Relaxed structures from a DFT study of Al-Re divacancy in Al6Re (Cmcm)

They can include metastable forms and reference structures, such as a clean host or a free molecule. Learned potentials proposed many of the starting structures, and made any amorphous part.

A periodic cell (Al191Re31), relaxed in r2SCAN:
222
Lattice="0 -13.1459 -8.9986 0 13.1459 -8.9986 15.1801 0 8.9986" pbc="T T T"
Re 0.007 -3.007 -15.749
Al 1.375 1.353 -15.749
Al 1.335 -3.27 -13.489
Al 2.467 -0.045 -13.489
Al 5.124 -0.045 -13.489
Al 1.324 3.25 -13.506
Al 3.795 4.24 -12.706
Al 0.005 -5.685 -12.627
Al 0.007 0.852 -12.585
Al 7.584 0.852 -12.584
Al 3.795 -2.461 -12.479
Al 1.367 -7.93 -11.257
Al 2.421 -4.618 -11.254
Al 5.169 -4.618 -11.253
Al 8.953 -1.355 -11.252
Al 2.434 1.921 -11.256
Al 5.156 1.921 -11.256
Re 0.008 3.009 -11.261
Re 7.583 3.009 -11.261
Re 3.795 6.318 -11.295
Al 1.393 -1.39 -11.203
Al 6.198 -1.39 -11.203
Re 3.795 -0.286 -11.24
Al 1.367 5.215 -11.241
Al 3.795 4.143 -9.975
Al 0.006 0.875 -9.911
Al 7.584 0.875 -9.91
Al 0.004 7.461 -9.872
Al 3.795 -2.46 -9.666
Al 1.324 -9.897 -8.995
Al 2.415 -6.466 -9.031
Al 5.175 -6.466 -9.031
Al 1.371 -3.334 -8.969
Al 6.219 -3.334 -8.969
Al 8.906 -3.282 -9.004
Al 2.464 0.012 -9.013
Al 5.126 0.012 -9.013
Al 10.06 0.015 -9.004
Al 12.718 -0.005 -9.001
Al 1.346 3.275 -9.006
Al 6.244 3.275 -9.006
Al 8.915 3.272 -8.999
Al 2.473 6.57 -9.011
Al 5.118 6.571 -9.011
Al 1.335 9.876 -9.011
Al 3.795 -10.78 -8.136
Al 0.054 -7.437 -8.08
Al 7.536 -7.436 -8.08
Al 11.392 -4.149 -8.094
Al 7.613 -0.863 -8.104
Al 15.178 -0.867 -8.092
Al 3.795 2.409 -8.1
Al 11.387 2.417 -8.091
Al 0.005 5.686 -8.1
Al 7.586 5.686 -8.1
Al 3.795 9.01 -8.098
Re 3.795 -12.871 -6.75
Re 7.602 -9.593 -6.751
Al 2.408 -8.57 -6.751
Al 5.182 -8.57 -6.751
Re 11.403 -6.291 -6.751
Al 3.795 -6.195 -6.75
Al 1.294 -5.179 -6.75
Al 9.007 -5.191 -6.752
Re 7.608 -2.992 -6.751
Al 10.027 -1.92 -6.751
Al 12.759 -1.925 -6.751
Al 2.315 -1.849 -6.751
Al 5.274 -1.849 -6.751
Re 3.795 0.245 -6.75
Re 11.389 0.28 -6.751
Al 8.961 1.36 -6.751
Al 13.81 1.354 -6.751
Re 0.008 3.56 -6.751
Re 7.582 3.56 -6.751
Al 10.009 4.641 -6.751
Al 2.426 4.651 -6.751
Al 5.165 4.651 -6.751
Al 12.756 4.657 -6.751
Re 3.795 6.856 -6.751
Al 1.376 7.934 -6.75
Al 8.948 7.937 -6.752
Al 2.426 11.223 -6.751
Al 5.164 11.223 -6.75
Al 6.297 -5.179 -6.75
Al 1.368 1.349 -6.75
Al 6.222 1.349 -6.75
Al 6.214 7.934 -6.75
Al 3.795 -10.779 -5.367
Al 0.053 -7.436 -5.422
Al 7.537 -7.436 -5.422
Al 11.392 -4.15 -5.407
Al 7.613 -0.864 -5.396
Al 15.177 -0.868 -5.409
Al 3.795 2.409 -5.401
Al 11.387 2.417 -5.412
Al 0.004 5.688 -5.403
Al 7.587 5.688 -5.403
Al 3.795 9.009 -5.402
Al 6.267 -9.896 -4.507
Al 8.922 -9.855 -4.5
Al 10.064 -6.599 -4.515
Al 12.722 -6.566 -4.504
Al 2.415 -6.468 -4.47
Al 5.176 -6.468 -4.47
Al 1.372 -3.335 -4.533
Al 6.219 -3.334 -4.533
Al 8.906 -3.283 -4.498
Al 13.852 -3.274 -4.501
Al 2.464 0.012 -4.488
Al 5.126 0.012 -4.488
Al 10.06 0.016 -4.499
Al 12.718 -0.005 -4.501
Al 1.346 3.278 -4.496
Al 6.244 3.277 -4.495
Al 8.915 3.271 -4.503
Al 13.848 3.291 -4.5
Al 12.706 6.547 -4.515
Al 2.472 6.57 -4.49
Al 5.118 6.57 -4.49
Al 10.048 6.58 -4.504
Al 6.255 9.876 -4.49
Al 8.918 9.872 -4.501
Al 3.795 -2.461 -3.834
Al 11.391 -8.996 -3.596
Al 11.38 -2.412 -3.596
Al 0.007 0.876 -3.593
Al 7.584 0.876 -3.593
Al 11.379 4.149 -3.596
Al 7.586 7.461 -3.629
Al 11.391 10.734 -3.596
Al 7.654 -5.727 -3.543
Al 3.795 4.142 -3.525
Al 15.116 7.419 -3.543
Al 10.012 -11.226 -2.259
Al 13.806 -7.949 -2.303
Re 11.386 -6.857 -2.252
Al 12.746 -4.642 -2.266
Re 7.605 -3.57 -2.254
Al 1.393 -1.39 -2.299
Al 6.197 -1.39 -2.298
Al 8.953 -1.355 -2.251
Al 13.818 -1.355 -2.253
Re 3.795 -0.286 -2.261
Re 11.385 -0.279 -2.252
Al 12.758 1.92 -2.259
Al 6.223 5.216 -2.259
Al 8.964 5.197 -2.303
Re 11.385 6.289 -2.251
Al 10.024 8.504 -2.266
Re 15.166 9.576 -2.254
Re 11.386 12.867 -2.252
Al 12.759 -11.226 -2.245
Al 6.223 -7.931 -2.243
Al 8.965 -7.949 -2.202
Al 2.421 -4.619 -2.249
Al 5.169 -4.618 -2.249
Al 10.024 -4.642 -2.237
Re 15.165 -3.57 -2.249
Al 2.434 1.921 -2.245
Al 5.156 1.921 -2.245
Al 10.012 1.92 -2.245
Re 0.008 3.009 -2.241
Re 7.582 3.009 -2.241
Al 13.806 5.197 -2.201
Re 3.795 6.319 -2.206
Al 12.746 8.503 -2.237
Re 7.605 9.576 -2.249
Al 15.115 -5.726 -0.959
Al 3.795 -2.462 -1.022
Al 7.656 7.42 -0.959
Al 11.379 -8.997 -0.908
Al 7.586 -5.684 -0.873
Al 11.39 -2.412 -0.908
Al 0.007 0.851 -0.919
Al 7.584 0.851 -0.919
Al 11.391 4.149 -0.908
Al 11.38 10.734 -0.908
Al 3.795 4.242 -0.793
Al 13.848 -9.855 -0.003
Al 10.048 -6.568 0.001
Al 12.706 -6.598 0.012
Al 6.255 -3.27 -0.012
Al 8.918 -3.272 -0.002
Al 13.865 -3.282 -0.006
Al 2.466 -0.046 -0.012
Al 5.124 -0.046 -0.012
Al 10.052 -0.005 -0.002
Al 12.71 0.016 -0.005
Al 6.267 3.249 0.004
Al 8.922 3.291 -0.003
Al 13.856 3.271 -0.001
Al 10.065 6.548 0.012
Al 12.722 6.579 0.001
Al 13.852 9.873 -0.003
Al 11.378 -4.149 0.904
Al 7.593 -0.867 0.907
Al 15.157 -0.863 0.894
Al 11.384 2.417 0.908
Re 15.169 -9.593 2.247
Re 11.367 -6.291 2.247
Al 13.763 -5.191 2.247
Re 7.583 -3.007 2.248
Re 15.162 -2.992 2.248
Al 10.011 -1.925 2.248
Al 12.743 -1.92 2.247
Re 11.381 0.28 2.248
Al 6.215 1.353 2.249
Al 8.96 1.354 2.248
Al 13.809 1.36 2.247
Al 12.761 4.641 2.248
Al 10.015 4.657 2.248
Al 13.823 7.937 2.247
Al 11.378 -4.15 3.591
Al 7.593 -0.867 3.589
Al 15.157 -0.864 3.603
Al 11.384 2.417 3.587
Al 13.865 -3.283 4.501
Al 10.053 -0.005 4.497
Al 12.71 0.016 4.5
Al 13.856 3.271 4.496
Al 13.818 -1.355 6.748

A periodic cell (Al95Re15), relaxed in r2SCAN:
110
Lattice="0 13.1459 0 -7.59 6.573 -8.9986 -7.59 -6.573 8.9986" pbc="T T T"
Al -7.615 18.852 -8.086
Al -7.653 12.324 -8.05
Al -6.217 7.94 -6.775
Al -6.195 14.53 -6.766
Re -7.568 16.72 -6.761
Al -8.978 7.959 -6.674
Re -7.585 10.154 -6.743
Al -8.951 14.542 -6.735
Al -7.543 5.691 -5.416
Al -7.634 12.301 -5.397
Al -6.273 3.301 -4.492
Al -10.029 6.348 -4.525
Al -5.113 6.567 -4.495
Al -8.926 9.863 -4.513
Al -6.256 9.893 -4.501
Al -5.113 13.135 -4.503
Al -10.003 13.405 -4.514
Al -8.958 16.357 -4.53
Al -11.385 11.083 -4.104
Al -11.385 4.01 -3.763
Al -7.599 7.448 -3.633
Al -3.796 4.125 -3.504
Al -3.795 10.715 -3.54
Al -7.504 13.992 -3.518
Al -8.972 11.797 -2.356
Al -8.971 5.175 -2.281
Re -11.385 6.29 -2.296
Al -12.758 8.499 -2.263
Al -10.012 8.499 -2.263
Al -5.169 8.502 -2.298
Al -2.421 8.502 -2.298
Re -7.592 9.581 -2.265
Re -11.385 12.902 -2.32
Al -5.15 1.933 -2.238
Al -2.44 1.933 -2.238
Al -12.769 1.957 -2.216
Al -10.001 1.957 -2.216
Re -7.565 3.009 -2.231
Al -6.212 5.219 -2.235
Re -3.795 6.299 -2.209
Al -6.203 11.772 -2.175
Re -3.795 12.865 -2.231
Al -11.385 10.667 -1.146
Al -11.386 4.157 -0.979
Al -7.65 7.413 -0.974
Al -7.607 0.879 -0.874
Al -3.795 4.221 -0.765
Al -3.795 10.716 -0.801
Al -5.114 0.058 0.019
Al -2.477 0.057 0.019
Al -13.86 3.347 -0.002
Al -8.911 3.347 -0.002
Al -6.25 3.252 0.037
Al -1.34 3.252 0.037
Al -12.708 6.562 -0.014
Al -10.062 6.562 -0.014
Al -5.145 6.685 0.018
Al -2.445 6.685 0.018
Al -6.244 9.778 0.014
Al -1.346 9.778 0.013
Al -13.848 9.904 -0.03
Al -8.922 9.904 -0.03
Al -12.702 13.093 -0.029
Al -10.069 13.093 -0.029
Al -11.385 2.425 0.875
Al -7.527 5.751 0.949
Al -11.385 9.043 0.865
Al -7.566 12.28 0.913
Al -3.796 2.524 1.121
Al -3.795 8.918 1.153
Re -11.385 0.291 2.237
Al -8.964 1.367 2.225
Al -12.758 4.68 2.249
Al -10.012 4.679 2.249
Re -11.385 6.881 2.236
Al -8.985 7.957 2.232
Re -7.613 10.147 2.237
Al -12.747 11.232 2.238
Al -10.023 11.233 2.238
Al -5.162 11.167 2.222
Al -2.429 11.167 2.221
Re -3.795 0.281 2.274
Al -6.203 1.385 2.326
Re -7.596 3.581 2.255
Al -5.187 4.81 2.272
Al -2.403 4.811 2.272
Al -6.23 7.969 2.264
Al -7.637 -0.882 3.583
Al -11.386 2.439 3.578
Al -7.547 5.728 3.602
Al -11.385 9.028 3.575
Al -3.795 2.085 4.086
Al -8.908 -3.272 4.507
Al -5.151 -0.225 4.474
Al -10.068 -0.006 4.503
Al -8.924 3.319 4.497
Al -6.254 3.29 4.485
Al -10.068 6.562 4.495
Al -5.178 6.832 4.485
Al -6.223 9.784 4.469
Al -7.582 0.876 5.365
Al -7.677 7.419 5.48
Al -6.209 5.225 6.643
Al -6.21 -1.398 6.717
Re -7.588 3.009 6.733
Re -7.616 -3.564 6.767
Al -8.968 -1.353 6.763
Al -8.978 5.199 6.824
Al -7.531 0.84 8.025
Al -7.573 -5.694 8.124
